Relaxed structures: Fm-3m CoSi2(110) on P21/m MoTe2(001)

6 cells of CoSi2(110) on 5 of MoTe2(001), with [1-1-2] along [100]; the film is strained by −2.6% and −4.9% in the plane and +2.8% along its normal. The learned potential PET-MAD placed the film on the substrate, for up to three pairs of terminations. DFT then relaxed up to 6 Å on each side of the interface, with the rest of the substrate held and the rest of the film rigid, and the same atoms of each slab alone.

The interface (42 Co, 20 Mo, 84 Si and 40 Te atoms), relaxed in r2SCAN+rVV10:
186
Lattice="0 6.3308 0 -17.4863 0 0 0 0 38.4" pbc="T T F"
Te -16.607 5.041 6.675
Te -13.11 5.041 6.675
Te -9.613 5.041 6.675
Te -6.115 5.041 6.675
Te -2.618 5.041 6.675
Te -14.861 1.897 7.245
Te -11.364 1.897 7.245
Te -7.867 1.897 7.245
Te -4.369 1.897 7.245
Te -0.872 1.897 7.245
Mo -14.86 4.376 8.626
Mo -11.363 4.376 8.626
Mo -7.865 4.376 8.626
Mo -4.368 4.376 8.626
Mo -0.871 4.376 8.626
Mo -16.612 0.332 8.826
Mo -13.115 0.332 8.826
Mo -9.618 0.332 8.826
Mo -6.121 0.332 8.826
Mo -2.623 0.332 8.826
Te -16.611 2.803 10.175
Te -13.113 2.803 10.175
Te -9.616 2.803 10.175
Te -6.119 2.803 10.175
Te -2.622 2.803 10.175
Te -14.863 5.999 10.775
Te -11.366 5.999 10.775
Te -7.869 5.999 10.775
Te -4.372 5.999 10.775
Te -0.874 5.999 10.775
Te -14.854 3.317 13.62
Te -0.917 3.331 13.658
Te -11.308 3.337 13.825
Te -4.436 3.316 13.813
Te -7.874 3.267 14.02
Te -16.591 0.131 14.192
Te -2.663 0.108 14.311
Te -13.116 0.177 14.253
Te -6.17 0.105 14.488
Te -9.59 0.191 14.646
Mo -16.602 3.98 15.559
Mo -13.2 4.031 15.611
Mo -2.599 3.96 15.691
Mo -0.808 1.642 15.754
Mo -14.914 1.702 15.803
Mo -4.356 1.646 15.935
Mo -11.612 1.703 15.947
Mo -9.677 3.966 15.912
Mo -6.06 3.97 15.879
Mo -7.683 1.648 16.175
Te -0.805 5.53 17.099
Te -14.934 5.59 17.109
Te -4.278 5.545 17.268
Te -11.515 5.552 17.253
Te -7.835 5.497 17.538
Te -2.472 2.189 17.743
Te -16.627 2.357 17.74
Te -13.322 2.531 17.802
Te -9.79 2.185 17.898
Te -5.894 2.395 18.037
Co -7.81 5.486 20.148
Co -10.66 1.44 20.246
Co -2.208 1.59 20.19
Co -13.57 3.291 20.193
Co -4.854 3.195 20.299
Si -14.28 5.516 20.287
Co -16.585 5.615 20.317
Si -1.394 5.684 20.307
Si -4.326 1.029 20.43
Si -12.896 1.11 20.402
Si -17.441 1.357 20.388
Si -15.797 3.517 20.404
Si -11.383 3.57 20.424
Si -2.698 3.777 20.366
Si -5.564 5.385 20.358
Si -10.054 5.57 20.364
Si -8.417 1.31 20.463
Si -7.148 3.359 20.457
Si -15.851 0.246 22.236
Si -7.124 0.172 22.236
Si -11.392 0.345 22.25
Si -2.693 0.406 22.24
Si -14.325 2.345 22.208
Co -16.588 2.396 22.17
Si -1.356 2.467 22.23
Si -12.975 4.396 22.227
Si -8.514 4.507 22.235
Si -17.283 4.565 22.221
Co -13.632 0.2 22.33
Si -5.587 2.29 22.286
Si -10.034 2.383 22.259
Si -4.234 4.34 22.278
Co -10.734 4.543 22.323
Co -2.009 4.622 22.346
Co -4.92 0.117 22.36
Co -7.808 2.349 22.372
Si -4.22 1.229 24.219
Si -12.966 1.268 24.222
Co -10.739 1.344 24.195
Si -8.517 1.329 24.249
Si -17.254 1.37 24.17
Co -1.997 1.38 24.179
Si -15.894 3.4 24.17
Co -13.671 3.395 24.177
Si -7.127 3.393 24.242
Co -4.898 3.361 24.205
Si -11.441 3.475 24.212
Si -2.678 3.51 24.217
Si -14.346 5.543 24.228
Si -10.052 5.53 24.242
Co -7.83 5.524 24.185
Co -16.572 5.551 24.17
Si -5.612 5.505 24.27
Si -1.303 5.567 24.258
Si -15.882 0.237 26.142
Si -7.139 0.237 26.142
Co -13.657 0.263 26.142
Si -11.433 0.285 26.142
Co -4.914 0.263 26.142
Si -2.69 0.285 26.142
Si -10.053 2.347 26.142
Si -1.31 2.347 26.142
Co -16.571 2.373 26.142
Si -14.348 2.396 26.142
Co -7.828 2.373 26.142
Si -5.605 2.396 26.142
Si -17.262 4.506 26.142
Si -12.967 4.457 26.142
Co -10.743 4.483 26.142
Si -8.519 4.506 26.142
Si -4.224 4.457 26.142
Co -2 4.483 26.142
Si -17.265 1.335 28.032
Si -12.964 1.299 28.034
Si -8.522 1.335 28.032
Si -4.221 1.299 28.034
Si -15.879 3.409 28.034
Si -11.436 3.445 28.032
Si -7.136 3.409 28.034
Si -2.693 3.445 28.032
Si -10.05 5.52 28.034
Si -1.307 5.52 28.034
Si -14.35 5.555 28.032
Si -5.607 5.555 28.032
Co -10.743 1.317 28.091
Co -2 1.317 28.091
Co -13.658 3.428 28.091
Co -4.915 3.428 28.091
Co -16.572 5.538 28.091
Co -7.829 5.538 28.091
Co -13.662 0.262 29.907
Co -4.919 0.262 29.907
Co -16.577 2.373 29.907
Co -7.834 2.373 29.907
Co -10.748 4.483 29.907
Co -2.005 4.483 29.907
Si -15.888 0.234 30.023
Si -7.145 0.234 30.023
Si -11.435 0.292 30.021
Si -2.691 0.292 30.021
Si -10.059 2.345 30.023
Si -1.316 2.345 30.023
Si -14.349 2.402 30.021
Si -5.606 2.402 30.021
Si -17.263 4.512 30.021
Si -12.973 4.455 30.023
Si -8.52 4.512 30.021
Si -4.23 4.455 30.023
Si -12.995 1.268 31.881
Co -10.752 1.319 31.922
Si -4.252 1.268 31.881
Co -2.009 1.319 31.922
Si -17.249 1.37 31.879
Si -8.506 1.37 31.879
Si -15.91 3.378 31.881
Co -13.666 3.429 31.922
Si -7.167 3.378 31.881
Co -4.923 3.429 31.922
Si -11.421 3.48 31.879
Si -2.678 3.48 31.879
Co -16.581 5.539 31.922
Si -10.081 5.488 31.881
Co -7.837 5.539 31.922
Si -1.338 5.488 31.881
Si -14.335 5.59 31.879
Si -5.592 5.59 31.879

The strained slab of Fm-3m CoSi2(110) alone (42 Co and 84 Si atoms), relaxed in r2SCAN+rVV10:
126
Lattice="0 6.3308 0 -17.4863 0 0 0 0 25.6" pbc="T T F"
Si -4.366 1.017 6.944
Si -2.584 3.788 6.944
Si -13.117 1.047 6.968
Si -8.605 1.433 7.014
Si -17.36 1.461 7.01
Co -10.931 1.558 7
Co -2.2 1.593 6.99
Co -13.507 3.246 7
Co -4.75 3.211 6.99
Si -7.077 3.343 7.01
Si -15.832 3.372 7.014
Si -11.32 3.757 6.967
Si -14.338 5.405 7.038
Si -5.579 5.375 7.024
Co -16.6 5.579 7.024
Co -7.837 5.556 7.023
Si -10.098 5.729 7.038
Si -1.372 5.761 7.024
Si -7.162 0.248 8.898
Si -15.922 0.272 8.896
Si -11.47 0.415 8.91
Si -2.717 0.453 8.899
Si -14.354 2.338 8.913
Si -5.601 2.307 8.909
Si -10.082 2.466 8.913
Si -1.349 2.497 8.908
Si -12.965 4.388 8.909
Si -4.232 4.352 8.898
Si -8.514 4.533 8.897
Si -17.273 4.556 8.899
Co -4.925 0.137 9.022
Co -13.692 0.167 9.029
Co -16.597 2.412 9.007
Co -7.839 2.391 9.008
Co -10.744 4.636 9.028
Co -2.025 4.668 9.021
Si -13.003 1.263 10.88
Si -4.26 1.253 10.879
Si -17.285 1.384 10.896
Co -10.781 1.401 10.865
Si -8.541 1.375 10.897
Co -2.039 1.415 10.861
Si -15.892 3.43 10.895
Co -13.652 3.403 10.865
Si -7.148 3.42 10.894
Co -4.908 3.39 10.861
Si -11.43 3.541 10.881
Si -2.687 3.552 10.88
Si -14.37 5.541 10.934
Si -5.627 5.53 10.935
Co -16.589 5.572 10.855
Si -10.062 5.594 10.932
Co -7.844 5.564 10.855
Si -1.319 5.605 10.933
Si -15.897 0.267 12.824
Co -13.672 0.293 12.824
Si -11.449 0.316 12.824
Si -7.154 0.267 12.824
Co -4.929 0.293 12.824
Si -2.706 0.316 12.824
Co -16.587 2.403 12.824
Si -14.363 2.426 12.824
Si -10.068 2.377 12.824
Co -7.843 2.403 12.824
Si -5.62 2.426 12.824
Si -1.325 2.377 12.824
Si -17.277 4.536 12.824
Si -12.983 4.487 12.824
Co -10.758 4.513 12.824
Si -8.534 4.536 12.824
Si -4.24 4.487 12.824
Co -2.015 4.513 12.824
Si -12.979 1.329 14.716
Si -4.236 1.329 14.716
Si -17.28 1.365 14.714
Si -8.537 1.365 14.714
Si -15.894 3.439 14.716
Si -7.151 3.439 14.716
Si -11.451 3.475 14.714
Si -2.708 3.475 14.714
Si -10.065 5.55 14.716
Si -1.322 5.55 14.716
Si -14.366 5.585 14.714
Si -5.622 5.585 14.714
Co -10.759 1.348 14.773
Co -2.015 1.348 14.773
Co -13.673 3.458 14.773
Co -4.93 3.458 14.773
Co -16.587 5.568 14.773
Co -7.844 5.568 14.773
Co -13.678 0.292 16.589
Co -4.934 0.292 16.589
Co -16.592 2.403 16.589
Co -7.849 2.403 16.589
Co -10.763 4.513 16.589
Co -2.02 4.513 16.589
Si -15.903 0.264 16.705
Si -11.45 0.322 16.703
Si -7.16 0.264 16.705
Si -2.707 0.322 16.703
Si -14.364 2.432 16.703
Si -10.074 2.375 16.705
Si -5.621 2.432 16.703
Si -1.331 2.375 16.705
Si -17.279 4.542 16.703
Si -12.989 4.485 16.705
Si -8.535 4.542 16.703
Si -4.245 4.485 16.705
Si -13.011 1.298 18.563
Co -10.767 1.349 18.603
Si -4.267 1.298 18.563
Co -2.024 1.349 18.603
Si -17.265 1.4 18.561
Si -8.521 1.4 18.561
Si -15.925 3.408 18.563
Si -7.182 3.408 18.563
Co -13.681 3.459 18.603
Si -11.436 3.51 18.561
Co -4.938 3.459 18.603
Si -2.693 3.51 18.561
Si -10.096 5.518 18.563
Si -1.353 5.518 18.563
Co -16.596 5.569 18.603
Si -14.35 5.62 18.561
Co -7.853 5.569 18.603
Si -5.607 5.62 18.561

The interface (42 Co, 20 Mo, 84 Si and 40 Te atoms), relaxed in r2SCAN+rVV10:
186
Lattice="0 6.3308 0 -17.4863 0 0 0 0 38.4" pbc="T T F"
Te -14.863 3.628 6.682
Te -11.366 3.628 6.682
Te -7.869 3.628 6.682
Te -4.371 3.628 6.682
Te -0.874 3.628 6.682
Te -16.612 0.441 7.255
Te -13.115 0.441 7.255
Te -9.618 0.441 7.255
Te -6.12 0.441 7.255
Te -2.623 0.441 7.255
Mo -16.611 4.297 8.631
Mo -13.113 4.297 8.631
Mo -9.616 4.297 8.631
Mo -6.119 4.297 8.631
Mo -2.622 4.297 8.631
Mo -14.866 2.01 8.834
Mo -11.368 2.01 8.834
Mo -7.871 2.01 8.834
Mo -4.374 2.01 8.834
Mo -0.877 2.01 8.834
Te -14.87 5.863 10.181
Te -11.373 5.863 10.181
Te -7.876 5.863 10.181
Te -4.378 5.863 10.181
Te -0.881 5.863 10.181
Te -16.612 2.672 10.784
Te -13.115 2.672 10.784
Te -9.617 2.672 10.784
Te -6.12 2.672 10.784
Te -2.623 2.672 10.784
Te -13.114 5.388 13.633
Te -9.56 5.375 13.695
Te -16.671 5.354 13.833
Te -6.053 5.379 13.853
Te -2.619 5.428 14.049
Te -11.377 2.248 14.214
Te -14.854 2.193 14.256
Te -7.821 2.265 14.356
Te -4.321 2.259 14.518
Te -0.907 2.169 14.671
Mo -14.773 4.671 15.62
Mo -11.375 4.729 15.582
Mo -7.886 4.742 15.739
Mo -13.061 0.674 15.816
Mo -9.688 0.735 15.788
Mo -16.353 0.665 15.947
Mo -4.427 4.725 15.917
Mo -0.809 4.727 15.929
Mo -6.123 0.717 15.978
Mo -2.816 0.714 16.207
Te -13.041 3.117 17.125
Te -9.693 3.178 17.136
Te -16.446 3.14 17.254
Te -6.206 3.15 17.315
Te -2.643 3.193 17.57
Te -11.36 0.02 17.765
Te -8.023 0.193 17.782
Te -14.657 6.175 17.807
Te -0.686 0.181 17.905
Te -4.593 6.292 18.077
Co -8.31 0.831 20.228
Co -2.655 3.182 20.178
Co -14.447 5.468 20.218
Co -17.25 0.862 20.28
Co -11.392 3.136 20.343
Si -9.099 3.061 20.348
Si -13.697 3.238 20.318
Co -5.583 5.468 20.332
Si -10.556 1.056 20.431
Si -15.037 1.324 20.418
Si -0.41 3.065 20.397
Si -4.899 3.275 20.393
Si -16.617 5.039 20.434
Si -7.769 4.972 20.418
Si -12.207 5.23 20.43
Si -2.021 1.029 20.491
Si -6.165 1.298 20.48
Si -3.302 5.313 20.491
Si -13.652 0.054 22.246
Co -11.392 6.321 22.204
Si -4.875 0.052 22.321
Si -16.562 1.989 22.287
Si -7.784 1.993 22.282
Si -12.112 2.146 22.259
Si -3.342 2.171 22.268
Si -10.685 4.161 22.255
Si -1.955 4.166 22.266
Si -14.996 4.33 22.261
Si -6.24 4.334 22.312
Si -9.134 6.262 22.261
Si -0.423 6.275 22.293
Co -2.649 0.002 22.403
Co -14.328 2.204 22.37
Co -5.549 2.224 22.39
Co -17.227 4.11 22.374
Co -8.473 4.11 22.378
Co -17.219 1.004 24.228
Si -10.714 1.008 24.204
Co -8.486 1.002 24.218
Co -11.394 3.158 24.201
Co -2.645 3.164 24.218
Si -16.525 5.204 24.246
Co -14.297 5.317 24.21
Si -12.073 5.309 24.205
Co -5.572 5.323 24.243
Si -1.957 1.028 24.283
Si -14.994 1.114 24.253
Si -6.26 1.124 24.254
Si -9.173 3.146 24.286
Si -0.424 3.15 24.291
Si -13.618 3.169 24.275
Si -4.865 3.181 24.3
Si -7.794 5.205 24.255
Si -3.344 5.297 24.275
Si -9.168 0.018 26.178
Si -0.425 0.018 26.178
Si -16.53 2.08 26.178
Co -14.306 2.105 26.178
Si -12.082 2.128 26.178
Si -7.787 2.08 26.178
Co -5.562 2.105 26.178
Si -3.339 2.128 26.178
Co -17.22 4.216 26.178
Si -14.996 4.239 26.178
Si -10.702 4.19 26.178
Co -8.477 4.216 26.178
Si -6.253 4.239 26.178
Si -1.959 4.19 26.178
Si -13.616 6.3 26.178
Co -11.391 6.326 26.178
Si -4.873 6.3 26.178
Co -2.648 6.326 26.178
Si -10.698 1.032 28.07
Si -1.955 1.032 28.07
Co -17.221 1.05 28.127
Si -14.999 1.068 28.068
Co -8.478 1.05 28.127
Si -6.256 1.068 28.068
Si -13.613 3.142 28.07
Si -4.87 3.142 28.07
Co -11.392 3.16 28.127
Si -9.17 3.178 28.068
Co -2.649 3.16 28.127
Si -0.427 3.178 28.068
Si -16.527 5.252 28.07
Co -14.306 5.271 28.127
Si -12.085 5.288 28.068
Si -7.784 5.252 28.07
Co -5.563 5.271 28.127
Si -3.341 5.288 28.068
Co -14.311 2.105 29.942
Co -5.568 2.105 29.942
Co -17.226 4.215 29.942
Co -8.482 4.215 29.942
Co -11.397 6.326 29.942
Co -2.654 6.326 29.942
Si -9.169 0.024 30.057
Si -0.426 0.024 30.057
Si -16.536 2.077 30.059
Si -12.083 2.135 30.057
Si -7.793 2.077 30.059
Si -3.34 2.135 30.057
Si -14.998 4.245 30.057
Si -10.708 4.187 30.059
Si -6.255 4.245 30.057
Si -1.964 4.187 30.059
Si -13.622 6.298 30.059
Si -4.879 6.298 30.059
Si -10.73 1 31.917
Si -1.986 1 31.917
Si -14.984 1.102 31.915
Si -6.24 1.102 31.915
Si -13.644 3.111 31.917
Si -4.901 3.111 31.917
Si -9.155 3.212 31.915
Si -0.412 3.212 31.915
Si -16.558 5.221 31.917
Si -7.815 5.221 31.917
Si -12.069 5.323 31.915
Si -3.326 5.323 31.915
Co -17.229 1.052 31.957
Co -8.486 1.052 31.957
Co -11.4 3.162 31.957
Co -2.657 3.162 31.957
Co -14.315 5.272 31.957
Co -5.572 5.272 31.957
